Relaxed structures: P63/mmc Ti(10-10) on Pmn21 Cu2CdGeS4(010)

7 cells of Ti(10-10) on 2 of Cu2CdGeS4(010), with [1-21-1] along [101]; the film is strained by +2.1% and −0.9% in the plane and −0.2% along its normal. The learned potential PET-MAD placed the film on the substrate, for up to three pairs of terminations. DFT then relaxed up to 6 Å on each side of the interface, with the rest of the substrate held and the rest of the film rigid, and the same atoms of each slab alone.

The interface (Cd16Cu32Ge16S64Ti70), relaxed in r2SCAN+rVV10:
198
Lattice="6.2783 7.665 0 -6.2783 7.665 0 0 0 50.4" pbc="T T F"
S 0.836 1.771 6.894
S 0.841 5.896 6.896
S 0.836 9.436 6.894
S 0.841 13.561 6.896
Cu -3.366 5.775 7.644
Cu 2.912 5.775 7.644
Cu -3.368 9.551 7.641
Cu 2.91 9.551 7.641
S -2.206 7.663 7.753
S 4.072 7.663 7.753
Ge -6.225 7.665 7.982
Ge 0.054 7.665 7.982
S -2.468 3.831 8.249
Cd 0.108 3.834 8.158
S -2.468 11.496 8.249
Cd 0.108 11.499 8.158
S -5.648 7.669 10.18
Cd -3.099 7.664 10.184
S 0.63 7.669 10.18
Cd 3.18 7.664 10.184
Ge -3.105 3.832 10.405
Ge -3.105 11.497 10.405
S 0.943 3.834 10.567
S 0.943 11.499 10.567
Cu 0.029 1.885 11.315
Cu 0.028 5.787 11.313
Cu 0.029 9.55 11.315
Cu 0.028 13.452 11.313
S -2.246 5.601 11.453
S 4.032 5.601 11.453
S -2.246 9.73 11.453
S 4.032 9.73 11.453
S 0.893 1.768 13.447
S 0.893 5.897 13.447
S 0.893 9.433 13.447
S 0.893 13.562 13.447
Cu -3.117 5.74 13.585
Cu 3.161 5.74 13.585
Cu -3.117 9.59 13.585
Cu 3.161 9.59 13.585
S -2.177 7.665 14.366
S 4.102 7.665 14.366
Ge -6.216 7.665 14.542
Ge 0.063 7.665 14.542
S -2.494 3.833 14.701
Cd 0.047 3.833 14.681
S -2.494 11.498 14.701
Cd 0.047 11.498 14.681
S -5.633 7.665 16.709
Cd -3.092 7.665 16.729
S 0.645 7.665 16.709
Cd 3.186 7.665 16.729
Ge -3.076 3.833 16.868
Ge -3.076 11.498 16.868
S 0.962 3.833 17.044
S 0.962 11.498 17.044
Cu 0.022 1.908 17.824
Cu 0.022 5.757 17.824
Cu 0.022 9.573 17.824
Cu 0.022 13.422 17.824
S -2.246 5.601 17.962
S 4.032 5.601 17.962
S -2.246 9.73 17.962
S 4.032 9.73 17.962
S 0.893 1.768 19.956
S 0.893 5.897 19.956
S 0.893 9.433 19.956
S 0.893 13.562 19.956
Cu -3.117 5.74 20.094
Cu 3.161 5.74 20.094
Cu -3.117 9.59 20.094
Cu 3.161 9.59 20.094
S -2.177 7.665 20.875
S 4.102 7.665 20.875
Ge -6.216 7.665 21.051
Ge 0.063 7.665 21.051
S -2.494 3.833 21.21
Cd 0.047 3.833 21.19
S -2.494 11.498 21.21
Cd 0.047 11.498 21.19
S -5.633 7.665 23.218
Cd -3.092 7.665 23.238
S 0.645 7.665 23.218
Cd 3.186 7.665 23.238
Ge -3.076 3.833 23.377
Ge -3.076 11.498 23.377
S 0.962 3.833 23.553
S 0.962 11.498 23.553
Cu 0.022 1.908 24.334
Cu 0.022 5.757 24.334
Cu 0.022 9.573 24.334
Cu 0.022 13.422 24.334
S -2.246 5.601 24.471
S 4.032 5.601 24.471
S -2.246 9.73 24.471
S 4.032 9.73 24.471
S 0.918 1.851 26.428
S 0.831 5.808 26.487
Cu -3.152 5.952 26.542
S 0.908 9.376 26.468
S 0.868 13.552 26.452
Cu 3.123 5.724 26.612
Cu 3.26 9.683 26.639
Cu -3.062 9.685 26.673
S 4.239 7.663 27.169
Cd -0.471 3.766 27.351
Ge -0.08 7.636 27.458
S -2.275 7.713 27.618
S -2.163 11.61 27.64
Ge -6.045 7.69 27.662
S -2.943 3.96 27.907
Cd 0.394 11.455 27.93
Ge -3.593 10.711 29.096
Cd 3.347 8.129 29.406
S 0.778 7.54 29.55
Cu 0.777 5.393 29.992
Cd -4.818 7.974 29.997
Ge 3.534 10.677 30.081
S -0.375 3.577 30.231
S 0.786 10.762 30.534
S -0.757 14.212 30.82
S -2.305 9.772 30.944
S 2.752 4.926 31.114
Cu -0.25 7.148 31.519
Cu 0.658 12.67 31.63
Cu 0.263 2.03 31.651
S -2.473 6.246 31.75
S 2.996 8.415 32.052
Ti -1.483 4.146 32.396
Ti -0.492 9.652 32.446
Ti -3.349 8.366 32.539
Ti 2.205 10.678 32.556
Ti 3.931 6.304 32.681
Ti 1.143 5.163 32.827
Ti -5.957 7.384 32.771
Ti -2.884 11.142 32.989
Ti -3.867 5.669 33.663
Ti 1.497 7.818 33.703
Ti 4.53 9.107 33.698
Ti -1.167 6.838 33.804
Ti 0.94 2.522 33.912
Ti -0.36 12.206 33.862
Ti -1.957 9.245 34.947
Ti -2.776 3.579 35.106
Ti 2.646 5.546 35.109
Ti 0.793 10.091 35.104
Ti -0.201 4.676 35.238
Ti 5.276 6.844 35.245
Ti -4.542 7.916 35.202
Ti 3 8.467 36.073
Ti 1.202 12.832 36.142
Ti -0.556 1.884 36.189
Ti 2.092 2.992 36.229
Ti -2.384 6.316 36.177
Ti 0.318 7.352 36.157
Ti -1.407 11.761 36.228
Ti -1.469 4.083 37.804
Ti 1.222 5.178 37.804
Ti 3.912 6.273 37.804
Ti -5.954 7.368 37.804
Ti -3.263 8.463 37.804
Ti -0.572 9.558 37.804
Ti 2.119 10.653 37.804
Ti 0.773 2.44 38.651
Ti -3.711 5.725 38.651
Ti -1.021 6.82 38.651
Ti 1.67 7.915 38.651
Ti 4.361 9.01 38.651
Ti -2.814 11.2 38.651
Ti -0.124 12.295 38.651
Ti -2.817 3.545 40.336
Ti -0.126 4.64 40.336
Ti 2.565 5.735 40.336
Ti 5.256 6.83 40.336
Ti -4.61 7.925 40.336
Ti -1.92 9.02 40.336
Ti 0.771 10.115 40.336
Ti -0.577 1.899 41.156
Ti 2.114 2.994 41.156
Ti -2.37 6.279 41.156
Ti 0.32 7.374 41.156
Ti 3.011 8.469 41.156
Ti -1.474 11.754 41.156
Ti 1.217 12.849 41.156
Ti -1.475 4.087 42.724
Ti 1.216 5.181 42.724
Ti 3.907 6.277 42.724
Ti -5.959 7.372 42.724
Ti -3.268 8.466 42.724
Ti -0.578 9.562 42.724
Ti 2.113 10.656 42.724
Ti 0.765 2.443 43.52
Ti -3.72 5.728 43.52
Ti -1.029 6.823 43.52
Ti 1.662 7.918 43.52
Ti 4.353 9.013 43.52
Ti -2.823 11.203 43.52
Ti -0.132 12.298 43.52

The strained slab of P63/mmc Ti(10-10) alone (Ti70), relaxed in r2SCAN+rVV10:
70
Lattice="6.2783 7.665 0 -6.2783 7.665 0 0 0 24" pbc="T T F"
Ti -1.464 4.085 6.634
Ti 1.218 5.171 6.635
Ti 3.915 6.274 6.634
Ti -5.954 7.364 6.636
Ti -3.264 8.459 6.633
Ti -0.569 9.56 6.635
Ti 2.115 10.645 6.634
Ti 0.772 2.442 7.446
Ti -3.712 5.727 7.449
Ti -1.021 6.821 7.447
Ti 1.669 7.917 7.447
Ti 4.36 9.012 7.448
Ti -2.815 11.202 7.449
Ti -0.124 12.297 7.446
Ti -2.817 3.537 9.043
Ti -0.126 4.631 9.046
Ti 2.564 5.726 9.043
Ti 5.255 6.822 9.045
Ti -4.611 7.916 9.044
Ti -1.92 9.011 9.044
Ti 0.771 10.106 9.045
Ti -0.574 1.895 9.895
Ti 2.117 2.99 9.894
Ti -2.368 6.275 9.894
Ti 0.323 7.37 9.894
Ti 3.014 8.465 9.893
Ti -1.472 11.75 9.894
Ti 1.22 12.845 9.894
Ti -1.47 4.082 11.578
Ti 1.22 5.177 11.578
Ti 3.911 6.272 11.578
Ti -5.955 7.367 11.578
Ti -3.264 8.462 11.578
Ti -0.574 9.557 11.578
Ti 2.117 10.652 11.578
Ti 0.772 2.439 12.425
Ti -3.713 5.724 12.425
Ti -1.022 6.819 12.425
Ti 1.669 7.914 12.425
Ti 4.36 9.009 12.425
Ti -2.816 11.199 12.425
Ti -0.125 12.294 12.425
Ti -2.818 3.543 14.11
Ti -0.127 4.638 14.11
Ti 2.563 5.733 14.11
Ti 5.254 6.828 14.11
Ti -4.612 7.923 14.11
Ti -1.921 9.018 14.11
Ti 0.77 10.113 14.11
Ti -0.578 1.897 14.93
Ti 2.113 2.992 14.93
Ti -2.372 6.277 14.93
Ti 0.319 7.372 14.93
Ti 3.01 8.467 14.93
Ti -1.475 11.752 14.93
Ti 1.216 12.847 14.93
Ti -1.476 4.085 16.498
Ti 1.215 5.18 16.498
Ti 3.905 6.275 16.498
Ti -5.961 7.37 16.498
Ti -3.27 8.465 16.498
Ti -0.579 9.56 16.498
Ti 2.111 10.655 16.498
Ti 0.764 2.441 17.294
Ti -3.721 5.726 17.294
Ti -1.03 6.821 17.294
Ti 1.66 7.916 17.294
Ti 4.351 9.011 17.294
Ti -2.824 11.201 17.294
Ti -0.133 12.296 17.294
